Relaxed surfaces of Sb2CdZn (P21/m)

Miller indices refer to the conventional cell with roughly a = 4.6 Å, b = 4.6 Å, c = 11.5 Å, beta = 101.5°. A slab's termination, or an adsorbate's site, needn't be the most stable one. Unless it was free, the lattice is the bulk crystal's, which may come from another functional.

A (011) slab (6 Cd, 12 Sb and 6 Zn atoms), relaxed in r2SCAN:
24
Lattice="4.6884 0 0 2.3014 12.2203 0 0 0 26.436" pbc="T T F"
Sb 4.657 3.288 7.809
Cd 2.327 4.83 8.068
Sb 2.128 7.614 8.487
Zn 4.476 8.771 8.592
Sb 5.067 11.324 9.195
Zn 2.646 10.235 10.043
Sb 4.62 2.762 10.529
Cd 2.256 1.246 11.085
Cd 2.292 6.744 11.194
Sb 4.645 5.257 11.896
Zn 4.596 10.447 11.878
Sb 2.186 9.256 12.645
Sb 2.502 0.337 13.791
Sb 4.732 4.337 14.54
Zn 2.393 11.367 14.558
Cd 2.396 2.849 15.242
Cd 2.433 8.347 15.351
Sb 4.757 6.831 15.907
Zn 4.344 11.578 16.393
Sb 6.611 10.49 17.241
Zn 0.213 0.822 17.844
Sb 2.56 1.979 17.949
Cd 2.362 4.764 18.368
Sb 4.72 6.306 18.627
